Relaxed surfaces of Ba8Ru7O24 (R-3m)

Miller indices refer to the conventional cell with roughly a = 5.7 Å, c = 56.5 Å. A slab's termination, or an adsorbate's site, needn't be the most stable one. Unless it was free, the lattice is the bulk crystal's, which may come from another functional.

A (11-23) slab (32 Ba, 96 O and 28 Ru atoms), relaxed in r2SCAN with the first 72 atoms held:
156
Lattice="9.9114 0 0 -1.6519 19.0676 0 0 0 29.4262" pbc="T T F"
O 5.726 0.198 12.175
Ru 6.608 10.675 12.22
O 4.113 2.505 12.398
Ba 3.304 11.822 12.395
O 8.306 11.988 12.42
O 9.069 2.496 12.455
Ru 0 13.031 12.578
O 2.501 4.724 12.724
O 7.457 4.712 12.803
O 1.619 14.206 12.756
Ba 6.608 14.267 12.766
Ru 3.304 15.272 12.918
O 5.818 6.954 13.04
O 4.844 16.494 13.104
Ba 0 16.608 13.121
O 0.862 6.936 13.163
Ru 3.304 17.78 13.299
O 7.398 9.556 13.435
Ba 6.608 18.951 13.476
O 1.764 19.065 13.494
O 2.442 9.537 13.558
Ru 4.956 1.219 13.679
Ba 1.652 2.224 13.832
O 6.641 2.286 13.841
O 0.803 11.78 13.794
O 5.758 11.768 13.874
Ru 8.26 3.46 14.019
O -0.809 13.996 14.142
O -0.046 4.503 14.178
Ba 4.956 4.67 14.203
O 4.146 13.987 14.199
Ru 1.652 5.816 14.377
O 2.534 16.294 14.422
O 3.232 6.73 14.516
Ba 8.26 7.099 14.572
O 7.49 16.265 14.614
O 4.074 18.865 14.812
Ba 4.956 8.963 14.855
O 0.072 9.332 14.911
Ru 1.652 10.246 15.049
O -0.882 18.836 15.004
O 9.069 2.075 15.227
Ba 8.26 11.393 15.223
O 3.35 11.559 15.249
O 4.113 2.067 15.284
Ru 4.956 12.602 15.407
O 2.501 4.283 15.632
O 7.457 4.295 15.552
Ba 1.652 13.838 15.594
O 6.574 13.777 15.585
Ru 8.26 14.843 15.747
O 0.862 6.525 15.869
O -0.112 16.064 15.932
Ba 4.956 16.179 15.95
O 5.818 6.506 15.992
Ru 8.26 17.35 16.128
O 2.442 9.127 16.264
Ba 1.652 18.522 16.305
O 6.719 18.636 16.323
O 7.398 9.108 16.386
Ru 0 0.79 16.508
O 5.758 11.35 16.623
Ba 6.608 1.795 16.661
O 1.685 1.856 16.67
O 0.803 11.338 16.703
Ru 3.304 3.031 16.848
O 4.909 4.074 17.006
Ba 0 4.24 17.032
O -0.809 13.558 17.028
O 4.146 13.566 16.971
Ru 6.608 5.387 17.206
O 7.49 15.864 17.251
O 3.296 10.297 7.855
O 0.649 11.263 8.363
O 5.821 12.207 8.575
O -0.739 14.728 8.694
Ru 2.222 10.997 9.037
O 7.423 17.084 8.977
Ba 5.447 9.487 9.296
O 0.824 0.652 9.365
Ba 8.333 12.378 9.506
O 3.194 12.485 9.583
O 9.05 2.999 9.811
Ru 5.067 13.318 9.787
O 6.549 14.587 9.905
O 2.625 5.148 10.035
Ba 1.526 14.696 10.03
Ru 8.254 15.668 9.99
O 5.296 7.25 10.331
O -0.098 16.91 10.329
O 2.396 9.815 10.4
Ba 5.187 16.992 10.442
Ru 8.257 18.18 10.408
O 8.386 0.374 10.655
Ru 0.024 1.682 10.733
O 7.512 10.039 10.708
Ba 3.054 0.293 10.811
O 7.968 6.613 10.847
Ba 6.763 2.6 11.091
O 1.689 2.664 11.094
O 0.751 12.146 11.08
Ru 3.307 3.971 11.165
O 5.2 4.735 11.225
O 4.098 14.469 11.219
Ba 0.078 4.944 11.311
O 5.761 12.202 11.297
Ru 6.362 6.228 11.446
O -0.799 14.39 11.4
O 7.439 16.735 11.602
O 2.555 16.708 11.734
Ba 3.256 7.517 11.873
O 0.781 0.13 11.964
O 5.042 9.715 12.017
Ba -0.057 9.646 12.122
Ba 3.36 6.416 17.304
O 8.173 6.347 17.409
O 2.523 15.932 17.462
Ba 0.048 8.544 17.553
O -0.903 18.422 17.692
O 4.125 18.395 17.825
O 4.102 1.672 18.027
Ru 6.854 9.835 17.98
O 7.454 3.86 18.13
Ba 3.226 11.119 18.115
O 9.117 1.594 18.207
O 8.015 11.328 18.201
O 2.553 3.916 18.346
Ru -0.003 12.091 18.262
O 1.615 13.398 18.332
Ba 6.453 13.462 18.335
O 5.248 9.45 18.581
Ba 0.25 15.769 18.616
O 5.703 6.023 18.718
Ru 3.28 14.381 18.693
O 4.829 15.688 18.771
O 0.908 6.247 19.026
Ru 3.307 16.95 19.018
Ba 6.376 18.138 18.984
O 7.921 8.813 19.094
O 1.75 18.22 19.097
Ru 4.961 0.394 19.437
Ba 1.778 1.366 19.396
O 0.68 10.914 19.391
O 6.666 1.475 19.521
Ru 8.148 2.744 19.64
O 4.165 13.063 19.615
O 0.11 3.577 19.843
Ba 4.882 3.684 19.92
Ba 7.768 6.577 20.13
O 2.48 15.41 20.061
Ru 1.081 5.065 20.389
O 4.14 18.046 20.449
O 4.043 1.334 20.733
O 7.394 3.856 20.851
O 2.654 4.799 21.063
O 0.008 5.766 21.572

A (01-15) slab (24 Ba, 72 O and 21 Ru atoms), relaxed in r2SCAN with the first 55 atoms held:
117
Lattice="5.7224 0 0 2.8612 20.5817 0 0 0 29.8088" pbc="T T F"
O 2.861 13.2 12.298
O 1.493 2.864 12.439
O 4.23 2.864 12.439
Ba 5.722 13.049 12.354
Ba 5.722 5.119 12.486
O 2.861 5.291 12.511
O 4.321 15.599 12.588
O 7.124 15.599 12.588
O 1.459 7.665 12.682
O 4.263 7.665 12.682
O 5.722 17.973 12.758
Ba 2.861 18.146 12.783
O 4.354 20.401 12.83
O 7.091 20.401 12.83
Ba 2.861 10.216 12.916
O 5.722 10.065 12.972
Ru 2.861 3.393 13.534
Ru 5.722 16.362 13.806
Ru 5.722 8.315 13.887
Ba 5.722 1.542 14.526
O 2.861 1.912 14.61
O 4.389 12.138 14.721
O 7.056 12.138 14.721
O 1.39 4.269 14.845
O 4.332 4.269 14.845
Ba 2.861 14.555 14.817
O 5.722 14.625 14.811
Ru 5.722 10.638 14.904
Ba 2.861 6.721 14.992
O 5.722 6.651 14.997
O 4.332 17.007 14.964
O 7.113 17.007 14.964
O 1.334 9.138 15.088
O 4.389 9.138 15.088
O 2.861 19.363 15.199
Ba 5.722 19.734 15.283
Ru 5.722 12.961 15.922
Ru 5.722 4.913 16.003
Ru 2.861 17.882 16.275
O 5.722 11.211 16.837
Ba 2.861 11.06 16.893
O 1.368 0.875 16.978
O 4.354 0.875 16.978
Ba 2.861 3.13 17.025
O 5.722 3.302 17.05
O 4.263 13.611 17.127
O 7.182 13.611 17.127
O 1.402 5.676 17.221
O 4.321 5.676 17.221
O 2.861 15.985 17.298
Ba 5.722 16.157 17.323
O 4.23 18.412 17.37
O 7.215 18.412 17.37
O 2.861 8.076 17.511
Ba 5.722 8.227 17.455
O 1.42 4.615 7.807
O 4.303 4.615 7.807
Ba 2.861 7.1 7.997
O 5.722 6.926 8.29
O 1.478 9.588 8.258
O 4.245 9.588 8.258
Ba 5.722 11.87 8.442
O 2.861 12.032 8.462
Ru 5.722 5.179 8.707
Ru 2.861 10.234 9.275
Ru 2.861 18.359 9.788
O 5.722 3.881 10.045
Ba 2.861 3.731 10.069
O 4.247 14.074 10.149
O 7.197 14.074 10.149
O 2.861 16.564 10.139
O 4.427 19.143 10.173
O 7.018 19.143 10.173
O 1.544 6.195 10.3
O 4.178 6.195 10.3
Ru 2.861 12.682 10.344
Ba 5.722 8.599 10.406
Ba 5.722 16.318 10.381
O 2.861 8.638 10.468
O 4.191 11.234 10.563
O 7.254 11.234 10.563
O 2.861 0.896 10.667
Ba 5.722 1.263 10.961
Ru 2.861 14.947 11.344
Ru 2.861 6.9 11.476
Ru 5.722 19.954 11.669
Ru 5.722 1.322 18.14
Ru 2.861 14.376 18.333
Ru 2.861 6.329 18.464
Ba 5.722 20.013 18.848
O 2.861 20.38 19.141
O 1.531 10.042 19.246
O 4.191 10.042 19.246
O 2.861 12.638 19.341
Ba 5.722 4.958 19.428
Ba 5.722 12.677 19.402
Ru 2.861 8.594 19.465
O 4.178 15.081 19.508
O 7.267 15.081 19.508
O 1.295 2.133 19.636
O 4.427 2.133 19.636
O 2.861 4.712 19.67
O 1.475 7.201 19.66
O 4.247 7.201 19.66
Ba 2.861 17.544 19.74
O 5.722 17.395 19.764
Ru 2.861 2.916 20.021
Ru 2.861 11.042 20.534
Ru 5.722 16.096 21.102
O 2.861 9.244 21.347
Ba 5.722 9.405 21.367
O 5.722 14.35 21.518
O 4.245 11.687 21.551
O 7.2 11.687 21.551
Ba 2.861 14.176 21.811
O 4.303 16.66 22.001
O 7.142 16.66 22.001
